Relaxed crystal structures

KLiCu2Si4O10F2 (C2/m), relaxed in r2SCAN+U:
{"group": "C2/m", "cell": {"a": 5.288, "b": 8.933, "c": 10.13, "beta": 97.68}, "sites": [["K", "2a", 0, 0, 0], ["Li", "2d", 0, 0.5, 0.5], ["Cu", "4h", 0, 0.1686, 0.5], ["Si", "8j", 0.5604, 0.169, 0.2276], ["O", "8j", 0.796, 0.2479, 0.1624], ["O", "4i", 0.5422, 0, 0.1654], ["O", "8j", 0.6024, 0.171, 0.3856], ["F", "4i", 0.1107, 0, 0.3931]]}

KLiCu2Si4O10F2 (P-1), relaxed in r2SCAN+U:
{"group": "P-1", "cell": {"a": 5.191, "b": 5.197, "c": 10.109, "alpha": 85.75, "beta": 78.46, "gamma": 60.99}, "sites": [["K", "1a", 0, 0, 0], ["Li", "1f", 0.5, 0, 0.5], ["Cu", "2i", 0.1648, 0.671, 0.5009], ["Si", "2i", 0.2376, 0.3453, 0.2278], ["Si", "2i", 0.431, 0.3174, 0.7715], ["O", "2i", 0.0705, 0.4888, 0.8343], ["O", "2i", 0.1796, 0.3524, 0.3894], ["O", "2i", 0.4306, 0.0104, 0.1629], ["O", "2i", 0.4304, 0.5104, 0.1623], ["O", "2i", 0.4985, 0.3066, 0.6115], ["F", "2i", 0.1467, 0.9646, 0.6221]]}

KLiCu2Si4O12 (C2/m), relaxed in r2SCAN+U:
{"group": "C2/m", "cell": {"a": 5.348, "b": 8.78, "c": 10.095, "beta": 94.73}, "sites": [["K", "2a", 0, 0, 0], ["Li", "2d", 0, 0.5, 0.5], ["Cu", "4h", 0, 0.158, 0.5], ["Si", "8j", 0.5573, 0.1734, 0.2279], ["O", "8j", 0.7951, 0.2524, 0.1602], ["O", "4i", 0.5557, 0, 0.1715], ["O", "8j", 0.5846, 0.1821, 0.3855], ["O", "4i", 0.095, 0, 0.4]]}

NaLiCu2Si4O12 (C2/m), relaxed in r2SCAN+U:
{"group": "C2/m", "cell": {"a": 5.369, "b": 8.722, "c": 9.688, "beta": 88.1}, "sites": [["Na", "2a", 0, 0, 0], ["Li", "2d", 0, 0.5, 0.5], ["Cu", "4h", 0, 0.1584, 0.5], ["Si", "8j", 0.6172, 0.1742, 0.217], ["O", "8j", 0.8835, 0.2358, 0.1478], ["O", "4i", 0.6052, 0, 0.1574], ["O", "8j", 0.6099, 0.1818, 0.3807], ["O", "4i", 0.1165, 0, 0.3958]]}

CsLiCu2Si4O12 (C2/m), relaxed in r2SCAN+U:
{"group": "C2/m", "cell": {"a": 5.356, "b": 8.8, "c": 10.829, "beta": 95.6}, "sites": [["Cs", "2a", 0, 0, 0], ["Li", "2d", 0, 0.5, 0.5], ["Cu", "4h", 0, 0.158, 0.5], ["Si", "8j", 0.5493, 0.1733, 0.246], ["O", "8j", 0.787, 0.2501, 0.1827], ["O", "4i", 0.5404, 0, 0.1933], ["O", "8j", 0.5813, 0.1823, 0.393], ["O", "4i", 0.0925, 0, 0.4073]]}

KCuCr2O4 (P-3m1), relaxed in r2SCAN+U:
{"group": "P-3m1", "cell": {"a": 3.021, "c": 11.652}, "sites": [["Cu", "1a", 0, 0, 0], ["K", "1b", 0, 0, 0.5], ["Cr", "2d", "1/3", "2/3", 0.2431], ["O", "2c", 0, 0, 0.1588], ["O", "2d", "2/3", "1/3", 0.3316]]}

KCu2ScAl2Si2O12 (P-1), relaxed in r2SCAN+U:
{"group": "P-1", "cell": {"a": 5.255, "b": 5.268, "c": 10.212, "alpha": 94.16, "beta": 95.07, "gamma": 116.22}, "sites": [["K", "1a", 0, 0, 0], ["Sc", "1h", 0.5, 0.5, 0.5], ["Cu", "2i", 0.8454, 0.1615, 0.5046], ["Si", "2i", 0.3469, 0.7036, 0.2167], ["Al", "2i", 0.7024, 0.3504, 0.2187], ["O", "2i", 0.4385, 0.4556, 0.1837], ["O", "2i", 0.5519, -0.0097, 0.1589], ["O", "2i", 0.013, 0.5832, 0.1609], ["O", "2i", 0.3925, 0.7651, 0.3832], ["O", "2i", 0.7654, 0.3947, 0.3949], ["O", "2i", 0.1125, 0.1185, 0.4115]]}

CuAl2O4H (R-3m), relaxed in r2SCAN+U:
{"group": "R-3m", "cell": {"a": 2.847, "c": 29.999}, "sites": [["Cu", "3a", 0, 0, 0], ["H", "3b", 0, 0, 0.5], ["Al", "6c", 0, 0, 0.2389], ["O", "6c", 0, 0, 0.0624], ["O", "6c", 0, 0, 0.4599]]}

CuCo2O3(OH) (P21/m), relaxed in r2SCAN+U:
{"group": "P2_1/m", "cell": {"a": 4.924, "b": 2.841, "c": 10.177, "beta": 99.34}, "sites": [["Cu", "2e", 0.2502, 0.25, 0.0004], ["Co", "2e", 0.0085, 0.25, 0.2814], ["Co", "2e", 0.4861, 0.25, 0.7181], ["O", "2e", 0.1879, 0.25, 0.8154], ["O", "2e", 0.3118, 0.25, 0.1849], ["O", "2e", 0.7109, 0.25, 0.3772], ["O", "2e", 0.7908, 0.25, 0.6224], ["H", "2e", 0.7576, 0.25, 0.5166]]}

CuCo2O3(OH) (Pmn21), relaxed in r2SCAN+U:
{"group": "Pmn2_1", "cell": {"a": 2.841, "b": 10.047, "c": 4.923}, "sites": [["Cu", "2a", 0, 0.0004, 0], ["Co", "2a", 0, 0.2814, 0.3359], ["Co", "2a", 0, 0.7182, 0.3307], ["O", "2a", 0, 0.1848, 0.0003], ["O", "2a", 0, 0.8154, -0.0003], ["O", "2a", 0, 0.377, 0.6658], ["O", "2a", 0, 0.6226, 0.6673], ["H", "2a", 0, 0.517, 0.6673]]}

CuCo2O3(OH) (P21/m), relaxed in r2SCAN:
{"group": "P2_1/m", "cell": {"a": 4.924, "b": 2.839, "c": 20.054, "beta": 90}, "sites": [["Co", "2e", 0.2501, 0.25, 0], ["Co", "2e", 0.2468, 0.25, 0.2801], ["Co", "2e", 0.256, 0.25, 0.4997], ["Co", "2e", 0.2468, 0.25, 0.7197], ["Cu", "2e", 0.5832, 0.25, 0.1402], ["Cu", "2e", 0.9168, 0.25, 0.86], ["O", "2e", 0.5832, 0.25, 0.0484], ["O", "2e", 0.583, 0.25, 0.2317], ["O", "2e", 0.9175, 0.25, 0.3277], ["O", "2e", 0.9165, 0.25, 0.4522], ["O", "2e", 0.5825, 0.25, 0.5477], ["O", "2e", 0.5839, 0.25, 0.672], ["O", "2e", 0.9166, 0.25, 0.7683], ["O", "2e", 0.9168, 0.25, 0.9517], ["H", "2e", 0.9159, 0.25, 0.4002], ["H", "2e", 0.5842, 0.25, 0.62]]}

CuCo2O3(OH) (P21/m), no spin, relaxed in r2SCAN+U:
{"group": "P2_1/m", "cell": {"a": 4.925, "b": 2.841, "c": 20.139, "beta": 90.01}, "sites": [["Co", "2e", 0.2501, 0.25, 0], ["Co", "2e", 0.247, 0.25, 0.2808], ["Co", "2e", 0.2557, 0.25, 0.4998], ["Co", "2e", 0.247, 0.25, 0.719], ["Cu", "2e", 0.5832, 0.25, 0.1405], ["Cu", "2e", 0.9166, 0.25, 0.8597], ["O", "2e", 0.5833, 0.25, 0.0483], ["O", "2e", 0.5829, 0.25, 0.2326], ["O", "2e", 0.9177, 0.25, 0.3285], ["O", "2e", 0.9164, 0.25, 0.4522], ["O", "2e", 0.5827, 0.25, 0.5478], ["O", "2e", 0.584, 0.25, 0.6713], ["O", "2e", 0.9164, 0.25, 0.7675], ["O", "2e", 0.9167, 0.25, 0.9518], ["H", "2e", 0.9161, 0.25, 0.4003], ["H", "2e", 0.5843, 0.25, 0.6194]]}

CuCo2O3(OH) (P321), no spin, relaxed in r2SCAN+U:
{"group": "P321", "cell": {"a": 4.922, "c": 10.023}, "sites": [["Cu", "3e", 0.3332, 0, 0], ["O", "6g", 0.3333, -0.0003, 0.1851], ["Co", "6g", 0.6654, -0.0031, 0.2822], ["O", "2c", 0, 0, 0.3795], ["O", "2d", "1/3", "2/3", 0.3773], ["O", "2d", "1/3", "2/3", 0.6224], ["H", "1b", 0, 0, 0.5], ["H", "2d", "1/3", "2/3", 0.5168]]}

CuCo2O3(OH) (P321), relaxed in r2SCAN+U:
{"group": "P321", "cell": {"a": 4.922, "c": 10.023}, "sites": [["Cu", "3e", 0.3333, 0, 0], ["O", "6g", 0.3333, -0.0003, 0.1851], ["Co", "6g", 0.6654, -0.0031, 0.2823], ["O", "2c", 0, 0, 0.3795], ["O", "2d", "1/3", "2/3", 0.3773], ["O", "2d", "1/3", "2/3", 0.6223], ["H", "1b", 0, 0, 0.5], ["H", "2d", "1/3", "2/3", 0.5167]]}
